Relaxed point defects in MgGa2O4 (Imma)

Each is one defect in a periodic cell, named by the atoms that it adds and removes. Nearby atoms may have rearranged, and its site needn't be the most stable one. Unless it was free, the lattice is the bulk crystal's, which may come from another functional.

One interstitial H atom (Ga24HMg12O48, charge +1), loosely relaxed in HSE06:
85
Lattice="-2.9492 -8.7218 -4.1207 2.9492 -8.7218 4.1207 -5.8983 0 8.2413" pbc="T T T"
O -2.954 -8.808 -2.072
O -4.373 -10.191 -0.101
O -1.531 -10.168 -0.104
O -1.535 -4.366 -0.105
Mg -2.947 -11.638 -0.005
Mg -2.965 -8.724 -0.022
Mg -2.963 -5.803 -0.01
O -1.527 -13.078 0.101
O -4.375 -7.26 0.094
O -1.541 -7.268 0.057
Ga -0.002 -10.172 0.942
Ga -0.011 -4.359 0.948
Ga 0.024 -15.979 0.96
O -2.959 -14.464 2.041
O -2.954 -11.718 2.044
O -2.945 -8.633 2.043
Ga -4.428 -7.262 2.048
Ga -1.465 -7.274 1.962
O -2.962 -2.819 2.039
O -0.003 -14.443 2.06
Ga -1.471 -13.082 2.053
Ga 1.473 -13.073 2.058
O -0.007 -11.694 2.068
O -5.895 -8.632 2.056
O -0.002 -8.623 2.077
O -2.927 -5.915 2.065
O -0.033 -5.915 2.083
O 0.003 -2.84 2.074
Ga -1.46 -1.483 2.075
Ga -2.995 -10.192 3.127
Ga -2.955 -15.991 3.167
Ga -2.958 -4.359 3.161
O -4.477 -13.075 4.011
O -1.428 -13.051 4.011
O -7.319 -7.259 4.008
O -4.507 -7.256 4.012
O 1.442 -7.238 4.013
Mg -5.899 -11.628 4.122
Mg -0.002 -11.623 4.111
Mg 0.237 -8.76 4.109
Mg -5.911 -8.72 4.112
H -1.658 -8.459 4.1
O -1.527 -7.439 4.074
Mg -5.915 -5.795 4.108
Mg 0.03 -5.807 4.122
O -7.309 -10.176 4.224
O -4.48 -10.167 4.217
O 1.47 -10.232 4.226
O -1.438 -10.013 4.189
O -4.477 -4.355 4.217
O -1.428 -4.414 4.217
Ga -2.954 -13.072 5.067
Ga -2.954 -1.448 5.07
Ga -3.114 -7.226 5.185
Ga -4.422 -15.983 6.174
O -5.902 -14.607 6.175
O -2.947 -14.608 6.173
O -5.895 -11.541 6.176
O -2.931 -11.519 6.161
Ga -7.369 -10.174 6.181
Ga -4.429 -10.177 6.181
Ga -1.465 -10.153 6.194
O -5.893 -8.797 6.169
O -2.967 -8.788 6.2
O 0.02 -8.803 6.153
O -5.894 -5.724 6.167
O -2.97 -5.705 6.206
Ga -1.477 -4.356 6.18
Ga -4.44 -4.332 6.184
O -5.897 -2.982 6.165
O -2.947 -2.984 6.178
Ga -5.897 -13.071 7.29
Ga -5.9 -7.26 7.27
Ga -5.862 -1.461 7.275
O -4.372 -10.168 8.138
O -1.528 -10.162 8.135
O -4.381 -4.354 8.145
Mg -2.949 -11.621 8.229
O -4.374 -13.067 8.343
Mg -2.957 -8.718 8.255
O -4.379 -7.255 8.338
O -1.535 -7.263 8.337
Mg -2.951 -5.797 8.253
O -2.955 -8.633 10.305
Ga -4.411 -7.245 10.284

One interstitial H atom (Ga24HMg12O48, atomic moments summing to 0.7 μB), relaxed in HSE06:
85
Lattice="-2.9492 -8.7218 -4.1207 2.9492 -8.7218 4.1207 -5.8983 0 8.2413" pbc="T T T"
O -2.949 -8.805 -2.052
Ga -1.478 -4.378 -2.06
Ga -1.469 -10.179 -2.042
O -4.358 -10.179 -0.103
O -1.524 -10.179 -0.094
O -1.527 -4.369 -0.098
Mg -2.945 -11.637 0.005
Mg -2.945 -8.721 0.005
Mg -2.946 -5.818 0.002
O -1.525 -13.087 0.107
O -4.365 -7.268 0.104
O -1.525 -7.271 0.107
Ga 0.001 -15.996 0.951
Ga 0.006 -10.179 0.957
Ga 0.001 -4.362 0.951
O -2.945 -14.461 2.062
O 0.002 -14.461 2.065
Ga -4.414 -13.1 2.065
Ga -1.471 -13.085 2.063
O -2.944 -11.716 2.062
O 0.001 -11.716 2.065
O -5.869 -8.619 2.059
O -2.944 -8.642 2.061
O 0.001 -8.642 2.065
Ga -4.414 -7.259 2.065
Ga -1.471 -7.273 2.063
Ga 1.472 -7.259 2.061
O -2.945 -5.897 2.062
O 0.002 -5.898 2.065
O -2.942 -2.831 2.057
O 0 -2.832 2.069
Ga -1.471 -1.457 2.063
Ga -2.944 -15.997 3.175
Ga -2.949 -10.179 3.169
Ga -2.944 -4.362 3.175
O -4.473 -13.091 4.023
O -1.418 -13.087 4.019
O -7.317 -7.274 4.018
O -4.473 -7.267 4.023
O -1.418 -7.27 4.019
O 1.422 -7.268 4.022
Mg -5.894 -11.635 4.126
Mg 0.002 -11.637 4.121
Mg -5.894 -8.723 4.126
Mg 0.002 -8.721 4.121
Mg -5.895 -5.818 4.123
Mg 0.003 -5.818 4.123
O -4.477 -10.179 4.223
O -1.418 -10.179 4.22
O 1.415 -10.179 4.229
O -4.473 -4.362 4.228
O -1.416 -4.369 4.224
O -7.324 -10.179 4.258
Ga -2.946 -13.086 5.072
Ga -2.946 -7.273 5.072
Ga -2.93 -1.457 5.059
Ga -4.421 -15.985 6.184
O -5.896 -14.614 6.179
O -2.945 -14.614 6.188
O -5.893 -11.551 6.187
O -2.949 -11.551 6.18
Ga -4.421 -10.179 6.184
Ga -1.474 -10.179 6.168
O -5.893 -8.808 6.187
O -2.948 -8.807 6.18
O 0.006 -8.805 6.177
O -5.896 -5.745 6.179
O -2.945 -5.745 6.188
Ga -4.421 -4.374 6.183
O -5.922 -3.017 6.187
O -2.919 -3.018 6.18
H -4.414 -1.458 6.193
Ga -5.895 -13.086 7.295
Ga -5.895 -7.273 7.295
Ga -5.913 -1.458 7.307
O -4.364 -10.179 8.144
O -1.517 -10.179 8.109
O -4.368 -4.362 8.139
Mg -2.947 -11.635 8.241
Mg -2.947 -8.723 8.241
Mg -2.946 -5.818 8.244
O -4.369 -13.091 8.345
O -4.369 -7.267 8.345
O -1.524 -7.275 8.349
O -2.973 -8.619 10.308

One interstitial H atom (Ga24HMg12O48, charge -1), loosely relaxed in HSE06:
85
Lattice="-2.9492 -8.7218 -4.1207 2.9492 -8.7218 4.1207 -5.8983 0 8.2413" pbc="T T T"
Ga -1.472 -10.18 -2.015
O -2.964 -8.798 -2.017
O -4.445 -10.179 -0.061
O -1.547 -10.179 -0.075
O -1.529 -4.39 -0.092
Mg -2.992 -11.625 0.028
Mg -2.992 -8.733 0.027
Mg -2.946 -5.818 0.003
O -1.535 -13.077 0.108
O -1.535 -7.281 0.108
O -4.362 -7.246 0.097
Ga -0.006 -16.013 0.957
Ga 0.002 -10.179 0.96
Ga -0.006 -4.345 0.957
O -2.928 -2.839 2.022
O -2.943 -14.463 2.063
O 0 -14.463 2.063
Ga -1.471 -13.079 2.063
O -2.939 -11.719 2.07
O -0.004 -11.72 2.056
O -2.939 -8.639 2.07
O -0.004 -8.638 2.056
O -5.834 -8.534 2.08
Ga -1.472 -7.278 2.063
Ga -4.416 -7.239 2.071
O -2.943 -5.895 2.064
O 0 -5.895 2.063
O -0.015 -2.838 2.104
Ga -1.471 -1.458 2.063
Ga -2.937 -16.013 3.169
Ga -2.945 -10.179 3.166
Ga -2.937 -4.345 3.169
O -4.468 -13.103 4.035
O -1.408 -13.077 4.018
O -7.324 -7.274 4.031
O -4.468 -7.255 4.035
O -1.408 -7.281 4.017
O 1.42 -7.246 4.029
Mg -5.894 -11.639 4.133
Mg 0.049 -11.625 4.098
Mg -5.894 -8.72 4.134
Mg 0.049 -8.733 4.099
Mg -5.895 -5.818 4.123
Mg 0.003 -5.818 4.123
O -4.473 -10.179 4.217
O -1.396 -10.179 4.201
O 1.503 -10.179 4.187
O -4.466 -4.363 4.216
O -1.413 -4.39 4.218
O -7.293 -10.179 4.345
Ga -2.941 -13.083 5.068
Ga -2.941 -7.275 5.068
Ga -3.083 -1.457 5.165
Ga -1.47 -10.18 6.141
O 0.021 -8.798 6.143
Ga -4.42 -15.98 6.183
O -5.895 -14.589 6.173
O -2.946 -14.589 6.194
O -5.885 -11.551 6.206
O -2.957 -11.55 6.162
Ga -4.421 -10.179 6.184
O -5.885 -8.808 6.206
O -2.956 -8.808 6.162
O -5.895 -5.769 6.173
O -2.946 -5.769 6.194
Ga -7.375 -4.396 6.175
Ga -4.42 -4.378 6.184
Ga -1.467 -4.397 6.193
O -5.955 -3.102 6.166
O -2.885 -3.102 6.201
H -4.418 -1.457 6.185
Ga -5.758 -1.458 7.202
Ga -5.9 -13.083 7.3
Ga -5.9 -7.275 7.3
O -1.548 -10.179 8.023
O -4.368 -10.179 8.15
Mg -2.947 -11.639 8.234
Mg -2.947 -8.72 8.234
Mg -2.946 -5.818 8.244
O -4.375 -4.363 8.152
O -4.372 -13.103 8.333
O -4.373 -7.255 8.332
O -1.517 -7.274 8.337
O -3.007 -8.535 10.287
Ga -4.425 -7.24 10.296
